Relaxed structures: Mo4W5

Shear strain was applied to Mo4W5 between [1-100] and [0001]. The strain is the decrease of the right angle between them, in hundredths of a radian. Indices refer to the conventional cell of the ordered crystal (P-3m1). On the cubic axes of the simpler crystal in which Mo and W aren't told apart, [0001] is of the type <111> and [1-100] is of the type <211>. Only the atoms relaxed in the strained cells.

Mo4W5 (P-3m1), relaxed in AM05 (VASP):
{"group": "P-3m1", "cell": {"a": 4.445, "c": 8.132}, "sites": [["Mo", "2c", 0, 0, 0.3331], ["Mo", "2d", "1/3", "2/3", 0.1108], ["W", "1a", 0, 0, 0], ["W", "2d", "1/3", "2/3", 0.4439], ["W", "2d", "1/3", "2/3", 0.7776]]}

Mo4W5 (P-3m1), relaxed in r2SCAN+rVV10+SOC (our DFT code):
{"group": "P-3m1", "cell": {"a": 4.464, "c": 8.173}, "sites": [["Mo", "2c", 0, 0, 0.3331], ["Mo", "2d", "1/3", "2/3", 0.1108], ["W", "1a", 0, 0, 0], ["W", "2d", "1/3", "2/3", 0.4439], ["W", "2d", "1/3", "2/3", 0.7775]]}

Mo4W5 (P-3m1), relaxed in TM (VASP):
{"group": "P-3m1", "cell": {"a": 4.471, "c": 8.184}, "sites": [["Mo", "2c", 0, 0, 0.3332], ["Mo", "2d", "1/3", "2/3", 0.1108], ["W", "1a", 0, 0, 0], ["W", "2d", "1/3", "2/3", 0.444], ["W", "2d", "1/3", "2/3", 0.7776]]}

Mo4W5 (P-3m1), relaxed in HISS+SOC (our DFT code):
{"group": "P-3m1", "cell": {"a": 4.455, "c": 8.164}, "sites": [["Mo", "2c", 0, 0, 0.3337], ["Mo", "2d", "1/3", "2/3", 0.1108], ["W", "1a", 0, 0, 0], ["W", "2d", "1/3", "2/3", 0.4428], ["W", "2d", "1/3", "2/3", 0.7781]]}

Mo4W5 (P-3m1), relaxed in optB88-vdW (CP2K):
{"group": "P-3m1", "cell": {"a": 4.499, "c": 8.239}, "sites": [["Mo", "2c", 0, 0, 0.3331], ["Mo", "2d", "1/3", "2/3", 0.1109], ["W", "1a", 0, 0, 0], ["W", "2d", "1/3", "2/3", 0.4446], ["W", "2d", "1/3", "2/3", 0.7772]]}

Mo4W5 (P-3m1), +1.5% shear strain between [1-100] and [0001], relaxed in r2SCAN (our DFT code):
{"group": "C2/m", "cell": {"a": 7.75, "b": 4.474, "c": 8.192, "beta": 90.86}, "sites": [["Mo", "4i", 0, 0, 0.6669], ["Mo", "4i", 0.1667, 0.5, 0.1108], ["W", "2a", 0, 0, 0], ["W", "4i", 0.1667, 0.5, 0.4441], ["W", "4i", 0.1667, 0.5, 0.7775]]}

Mo4W5 (P-3m1), +1.5% shear strain between [1-100] and [0001], relaxed in PBEsol (our DFT code):
{"group": "C2/m", "cell": {"a": 7.709, "b": 4.451, "c": 8.142, "beta": 90.86}, "sites": [["Mo", "4i", 0, 0, 0.6669], ["Mo", "4i", 0.1667, 0.5, 0.1108], ["W", "2a", 0, 0, 0], ["W", "4i", 0.1666, 0.5, 0.7776], ["W", "4i", 0.1667, 0.5, 0.444]]}

Mo4W5 (P-3m1), +1.5% shear strain between [1-100] and [0001], relaxed in r2SCAN+rVV10+SOC (our DFT code):
{"group": "C2/m", "cell": {"a": 7.732, "b": 4.464, "c": 8.173, "beta": 90.86}, "sites": [["Mo", "4i", 0, 0, 0.3331], ["Mo", "4i", 0.1667, 0.5, 0.1108], ["W", "2a", 0, 0, 0], ["W", "4i", 0.1666, 0.5, 0.4439], ["W", "4i", 0.1667, 0.5, 0.7775]]}

Mo4W5 (P-3m1), +1.5% shear strain between [1-100] and [0001], relaxed in HISS+SOC (our DFT code):
{"group": "C2/m", "cell": {"a": 7.717, "b": 4.455, "c": 8.164, "beta": 90.86}, "sites": [["Mo", "4i", 0, 0, 0.3337], ["Mo", "4i", 0.1667, 0.5, 0.1108], ["W", "2a", 0, 0, 0], ["W", "4i", 0.1666, 0.5, 0.778], ["W", "4i", 0.1666, 0.5, 0.4428]]}

Mo4W5 (P-3m1), +3% shear strain between [1-100] and [0001], relaxed in r2SCAN (our DFT code):
{"group": "C2/m", "cell": {"a": 7.75, "b": 4.474, "c": 8.192, "beta": 91.72}, "sites": [["Mo", "4i", 0, 0, 0.6669], ["Mo", "4i", 0.1667, 0.5, 0.1108], ["W", "2a", 0, 0, 0], ["W", "4i", 0.1666, 0.5, 0.4441], ["W", "4i", 0.1667, 0.5, 0.7775]]}

Mo4W5 (P-3m1), +3% shear strain between [1-100] and [0001], relaxed in PBEsol (our DFT code):
{"group": "C2/m", "cell": {"a": 7.709, "b": 4.451, "c": 8.143, "beta": 91.72}, "sites": [["Mo", "4i", 0, 0, 0.6669], ["Mo", "4i", 0.1667, 0.5, 0.1108], ["W", "2a", 0, 0, 0], ["W", "4i", 0.1666, 0.5, 0.7777], ["W", "4i", 0.1666, 0.5, 0.444]]}

Mo4W5 (P-3m1), +3% shear strain between [1-100] and [0001], relaxed in r2SCAN+rVV10+SOC (our DFT code):
{"group": "C2/m", "cell": {"a": 7.733, "b": 4.464, "c": 8.173, "beta": 91.72}, "sites": [["Mo", "4i", 0, 0, 0.3332], ["Mo", "4i", 0.1667, 0.5, 0.1108], ["W", "2a", 0, 0, 0], ["W", "4i", 0.1666, 0.5, 0.4439], ["W", "4i", 0.1667, 0.5, 0.7775]]}

Mo4W5 (P-3m1), +3% shear strain between [1-100] and [0001], relaxed in HISS+SOC (our DFT code):
{"group": "C2/m", "cell": {"a": 7.718, "b": 4.455, "c": 8.164, "beta": 91.72}, "sites": [["Mo", "4i", 0, 0, 0.6663], ["Mo", "4i", 0.1667, 0.5, 0.1108], ["W", "2a", 0, 0, 0], ["W", "4i", 0.1666, 0.5, 0.778], ["W", "4i", 0.1667, 0.5, 0.4428]]}

Mo4W5 (P-3m1), +4.5% shear strain between [1-100] and [0001], relaxed in r2SCAN (our DFT code):
{"group": "C2/m", "cell": {"a": 7.751, "b": 4.474, "c": 8.193, "beta": 92.58}, "sites": [["Mo", "4i", 0.0001, 0, 0.6669], ["Mo", "4i", 0.1667, 0.5, 0.1108], ["W", "2a", 0, 0, 0], ["W", "4i", 0.1666, 0.5, 0.4441], ["W", "4i", 0.1666, 0.5, 0.7775]]}

Mo4W5 (P-3m1), +4.5% shear strain between [1-100] and [0001], relaxed in PBEsol (our DFT code):
{"group": "C2/m", "cell": {"a": 7.711, "b": 4.451, "c": 8.144, "beta": 92.58}, "sites": [["Mo", "4i", 0.0001, 0, 0.6669], ["Mo", "4i", 0.1666, 0.5, 0.1108], ["W", "2a", 0, 0, 0], ["W", "4i", 0.1666, 0.5, 0.444], ["W", "4i", 0.1666, 0.5, 0.7777]]}

Mo4W5 (P-3m1), +4.5% shear strain between [1-100] and [0001], relaxed in AM05 (VASP):
{"group": "C2/m", "cell": {"a": 7.702, "b": 4.446, "c": 8.134, "beta": 92.58}, "sites": [["Mo", "4i", 0.0001, 0, 0.6668], ["Mo", "4i", 0.1666, 0.5, 0.1108], ["W", "2a", 0, 0, 0], ["W", "4i", 0.1666, 0.5, 0.4439], ["W", "4i", 0.1667, 0.5, 0.7777]]}

Mo4W5 (P-3m1), +4.5% shear strain between [1-100] and [0001], relaxed in r2SCAN+rVV10+SOC (our DFT code):
{"group": "C2/m", "cell": {"a": 7.734, "b": 4.464, "c": 8.174, "beta": 92.58}, "sites": [["Mo", "4i", 0, 0, 0.3332], ["Mo", "4i", 0.1667, 0.5, 0.1108], ["W", "2a", 0, 0, 0], ["W", "4i", 0.1666, 0.5, 0.4439], ["W", "4i", 0.1667, 0.5, 0.7775]]}

Mo4W5 (P-3m1), +4.5% shear strain between [1-100] and [0001], relaxed in TM (VASP):
{"group": "C2/m", "cell": {"a": 7.746, "b": 4.471, "c": 8.186, "beta": 92.58}, "sites": [["Mo", "4i", 0.0001, 0, 0.6667], ["Mo", "4i", 0.1666, 0.5, 0.1109], ["W", "2a", 0, 0, 0], ["W", "4i", 0.1666, 0.5, 0.4439], ["W", "4i", 0.1667, 0.5, 0.7776]]}

Mo4W5 (P-3m1), +4.5% shear strain between [1-100] and [0001], relaxed in HSE06 (our DFT code):
{"group": "C2/m", "cell": {"a": 7.726, "b": 4.459, "c": 8.176, "beta": 92.58}, "sites": [["Mo", "4i", 0.0001, 0, 0.6665], ["Mo", "4i", 0.1666, 0.5, 0.1108], ["W", "2a", 0, 0, 0], ["W", "4i", 0.1666, 0.5, 0.7779], ["W", "4i", 0.1667, 0.5, 0.4434]]}

Mo4W5 (P-3m1), +4.5% shear strain between [1-100] and [0001], relaxed in HISS+SOC (our DFT code):
{"group": "C2/m", "cell": {"a": 7.719, "b": 4.455, "c": 8.166, "beta": 92.58}, "sites": [["Mo", "4i", 0.0001, 0, 0.6663], ["Mo", "4i", 0.1667, 0.5, 0.1108], ["W", "2a", 0, 0, 0], ["W", "4i", 0.1665, 0.5, 0.778], ["W", "4i", 0.1667, 0.5, 0.4428]]}

Mo4W5 (P-3m1), +4.5% shear strain between [1-100] and [0001], relaxed in optB88-vdW (CP2K):
{"group": "C2/m", "cell": {"a": 7.794, "b": 4.499, "c": 8.241, "beta": 92.58}, "sites": [["Mo", "4i", 0.0001, 0, 0.6669], ["Mo", "4i", 0.1666, 0.5, 0.1109], ["W", "2a", 0, 0, 0], ["W", "4i", 0.1666, 0.5, 0.4445], ["W", "4i", 0.1667, 0.5, 0.7772]]}
